Relaxed structures: P3121 Se(10-10) on Pm-3m SrTiO3(110)

4 cells of Se(10-10) on 4 of SrTiO3(110), with [1-21-3] along [1-11]; the film is strained by +2.1% and −2.8% in the plane and +0.7% along its normal. The learned potential PET-MAD placed the film on the substrate, for up to three pairs of terminations. DFT then relaxed up to 6 Å on each side of the interface, with the rest of the substrate held and the rest of the film rigid, and the same atoms of each slab alone.

The interface (O84Se72Sr28Ti28), relaxed in r2SCAN+rVV10:
212
Lattice="3.902 5.5182 0 -11.7059 5.5182 0 0 0 56" pbc="T T F"
O -5.85 4.438 7.313
O -1.948 4.438 7.313
O 1.954 4.438 7.313
O -5.85 9.956 7.313
O -3.9 2.602 8.219
O 0.002 2.602 8.219
O -7.802 8.12 8.219
O -3.9 8.12 8.219
Ti -5.852 3.034 8.342
Ti -1.95 3.034 8.342
Ti 1.952 3.034 8.342
Ti -5.852 8.552 8.342
Sr 0.002 0.075 8.395
Sr -7.802 5.593 8.395
Sr -3.901 5.593 8.395
Sr 0.002 5.593 8.395
O -1.95 1.203 9.632
O -9.754 6.721 9.632
O -5.852 6.721 9.632
O -1.95 6.721 9.632
O -5.853 3.964 9.892
O -1.952 3.964 9.892
O 1.951 3.964 9.892
O -5.854 9.482 9.892
O -7.804 5.502 11.127
O -3.902 5.502 11.127
O 0 5.502 11.127
Ti -9.753 5.583 11.119
Ti -5.851 5.583 11.119
Ti -1.949 5.583 11.119
Ti 1.953 5.583 11.119
O -7.804 11.02 11.127
Sr -3.901 2.793 11.165
Sr 0.001 2.793 11.165
Sr -7.803 8.312 11.165
Sr -3.901 8.312 11.165
O -1.951 1.38 12.512
O -5.853 4.139 12.512
O -1.951 4.139 12.512
O 1.951 4.139 12.512
O -9.755 6.898 12.512
O -5.853 6.898 12.512
O -1.951 6.898 12.512
O -5.853 9.657 12.512
Sr 0 0 13.892
Ti -5.853 2.759 13.892
O -3.902 2.759 13.892
Ti -1.951 2.759 13.892
O 0 2.759 13.892
Ti 1.951 2.759 13.892
Sr -7.804 5.518 13.892
Sr -3.902 5.518 13.892
Sr 0 5.518 13.892
O -7.804 8.277 13.892
Ti -5.853 8.277 13.892
O -3.902 8.277 13.892
O -1.951 1.38 15.271
O -5.853 4.139 15.271
O -1.951 4.139 15.271
O 1.951 4.139 15.271
O -9.755 6.898 15.271
O -5.853 6.898 15.271
O -1.951 6.898 15.271
O -5.853 9.657 15.271
O 0 0 16.651
Sr -3.902 2.759 16.651
Sr 0 2.759 16.651
Ti -9.755 5.518 16.651
O -7.804 5.518 16.651
Ti -5.853 5.518 16.651
O -3.902 5.518 16.651
Ti -1.951 5.518 16.651
O 0 5.518 16.651
Ti 1.951 5.518 16.651
Sr -7.804 8.277 16.651
Sr -3.902 8.277 16.651
O -1.951 1.38 18.03
O -5.853 4.139 18.03
O -1.951 4.139 18.03
O 1.951 4.139 18.03
O -9.755 6.898 18.03
O -5.853 6.898 18.03
O -1.951 6.898 18.03
O -5.853 9.657 18.03
Sr 0 0 19.41
Ti -5.853 2.759 19.41
O -3.902 2.759 19.41
Ti -1.951 2.759 19.41
O 0 2.759 19.41
Ti 1.951 2.759 19.41
Sr -7.804 5.518 19.41
Sr -3.902 5.518 19.41
Sr 0 5.518 19.41
O -7.804 8.277 19.41
Ti -5.853 8.277 19.41
O -3.902 8.277 19.41
O -5.856 4.157 20.73
O -1.951 4.158 20.716
O 1.953 4.151 20.733
O -5.851 9.678 20.724
O -1.956 6.919 20.849
O -1.942 1.398 20.853
O -9.761 6.915 20.854
O -5.85 6.918 20.853
Sr -3.912 2.756 22.131
Sr 0.002 2.753 22.112
Sr -7.806 8.278 22.132
Sr -3.894 8.27 22.124
Ti -9.756 5.545 22.185
O -7.803 5.479 22.178
Ti -5.853 5.546 22.185
O -3.902 5.457 22.179
O 0.002 5.475 22.16
Ti -1.951 5.551 22.185
Ti 1.944 5.552 22.182
O -7.805 10.967 22.187
O -1.931 3.89 23.333
O -5.865 3.901 23.374
O 1.916 3.91 23.379
O -5.825 9.41 23.354
O -1.953 1.137 23.7
O -9.764 6.659 23.703
O -5.844 6.669 23.697
O -1.945 6.655 23.693
Sr -0.014 0.014 24.929
Ti -5.867 2.978 24.945
Ti -1.948 2.967 24.891
Ti 1.94 2.954 24.913
Sr -3.904 5.544 24.931
Sr -7.8 5.584 24.915
Sr 0.001 5.557 24.933
Ti -5.843 8.468 24.903
O -3.895 2.589 25.01
O -7.802 8.135 24.97
O -3.892 8.067 25.036
O -0.008 2.55 25.051
O -5.883 4.404 25.947
O -1.959 4.383 25.906
O -5.801 9.905 25.918
O 1.941 4.341 25.985
Se -5.715 6.753 27.804
Se -0.963 7.635 28.009
Se 0.08 3.872 28.144
Se -6.887 10.557 28.173
Se -3.694 4.088 28.693
Se -9.436 6.964 28.689
Se -4.471 8.496 28.817
Se 1.322 5.688 29.053
Se -7.33 6.078 29.433
Se -1.657 3.336 29.705
Se -2.597 7.309 29.689
Se 3.291 4.691 29.962
Se 0.561 1.652 31.772
Se -5.292 4.346 31.763
Se -0.416 5.722 31.765
Se -6.254 8.47 31.762
Se -3.044 2.037 32.633
Se -8.88 4.798 32.562
Se -4.024 6.176 32.611
Se 1.826 3.457 32.683
Se -1.027 1.063 33.466
Se -6.88 3.822 33.466
Se -2.002 5.201 33.466
Se -7.855 7.96 33.466
Se 0.092 3.615 35.512
Se -5.761 6.374 35.512
Se -0.883 7.754 35.512
Se -6.736 10.513 35.512
Se -3.506 4.077 36.344
Se 1.371 5.456 36.344
Se -9.359 6.836 36.344
Se -4.482 8.215 36.344
Se -1.515 3.132 37.228
Se -7.368 5.891 37.228
Se -2.49 7.271 37.228
Se -8.343 10.03 37.228
Se 0.58 1.546 39.274
Se -5.273 4.305 39.274
Se -0.395 5.684 39.274
Se -6.248 8.444 39.274
Se -3.019 2.007 40.105
Se 1.859 3.387 40.105
Se -8.872 4.766 40.105
Se -3.994 6.146 40.105
Se -1.027 1.063 40.99
Se -6.88 3.822 40.99
Se -2.002 5.201 40.99
Se -7.855 7.96 40.99
Se 0.092 3.615 43.035
Se -5.761 6.374 43.035
Se -0.883 7.754 43.035
Se -6.736 10.513 43.035
Se -3.506 4.077 43.867
Se 1.371 5.456 43.867
Se -9.359 6.836 43.867
Se -4.482 8.215 43.867
Se -1.5 3.128 44.73
Se -7.353 5.887 44.73
Se -2.476 7.267 44.73
Se -8.329 10.026 44.73
Se 0.727 1.449 46.91
Se -5.126 4.208 46.91
Se -0.249 5.587 46.91
Se -6.102 8.347 46.91
Se -2.886 1.859 47.845
Se 1.992 3.239 47.845
Se -8.739 4.619 47.845
Se -3.861 5.998 47.845
Se -0.862 0.929 48.606
Se -6.715 3.688 48.606
Se -1.838 5.068 48.606
Se -7.691 7.827 48.606

The strained slab of P3121 Se(10-10) alone (Se72), relaxed in r2SCAN+rVV10:
72
Lattice="3.902 5.5182 0 -11.7059 5.5182 0 0 0 34.56" pbc="T T F"
Se -4.95 2.483 6.957
Se -0.071 3.863 6.959
Se -10.8 5.241 6.957
Se -5.924 6.621 6.956
Se -3.653 4.276 7.798
Se 1.228 5.656 7.797
Se -9.502 7.035 7.797
Se -4.627 8.415 7.797
Se -1.63 3.308 8.656
Se 3.251 4.688 8.657
Se -7.48 6.067 8.657
Se -2.605 7.446 8.657
Se 0.58 1.614 10.798
Se -5.273 4.374 10.798
Se -0.395 5.753 10.798
Se -6.248 8.512 10.798
Se -3.015 2.056 11.653
Se 1.862 3.435 11.653
Se -8.868 4.815 11.653
Se -3.991 6.195 11.653
Se -0.998 1.072 12.509
Se -6.85 3.832 12.509
Se -1.973 5.211 12.509
Se -7.826 7.97 12.509
Se -4.755 2.245 14.555
Se 0.122 3.625 14.555
Se -10.608 5.004 14.555
Se -5.731 6.384 14.555
Se -3.477 4.087 15.387
Se 1.401 5.466 15.387
Se -9.33 6.846 15.387
Se -4.452 8.225 15.387
Se -1.485 3.142 16.271
Se -7.338 5.901 16.271
Se -2.461 7.28 16.271
Se -8.314 10.04 16.271
Se 0.61 1.556 18.317
Se -5.243 4.315 18.317
Se -0.366 5.694 18.317
Se -6.219 8.453 18.317
Se -2.989 2.017 19.148
Se 1.888 3.397 19.148
Se -8.842 4.776 19.148
Se -3.965 6.156 19.148
Se -0.998 1.072 20.033
Se -6.85 3.832 20.033
Se -1.973 5.211 20.033
Se -7.826 7.97 20.033
Se -4.755 2.245 22.078
Se 0.122 3.625 22.078
Se -10.608 5.004 22.078
Se -5.731 6.384 22.078
Se -3.477 4.087 22.91
Se 1.401 5.466 22.91
Se -9.33 6.846 22.91
Se -4.452 8.225 22.91
Se -1.471 3.138 23.773
Se -7.324 5.897 23.773
Se -2.446 7.277 23.773
Se -8.299 10.036 23.773
Se 0.756 1.458 25.953
Se -5.097 4.218 25.953
Se -0.219 5.597 25.953
Se -6.072 8.356 25.953
Se -2.856 1.869 26.889
Se 2.021 3.249 26.889
Se -8.709 4.628 26.889
Se -3.832 6.008 26.889
Se -0.833 0.939 27.649
Se -6.686 3.698 27.649
Se -1.808 5.077 27.649
Se -7.661 7.836 27.649
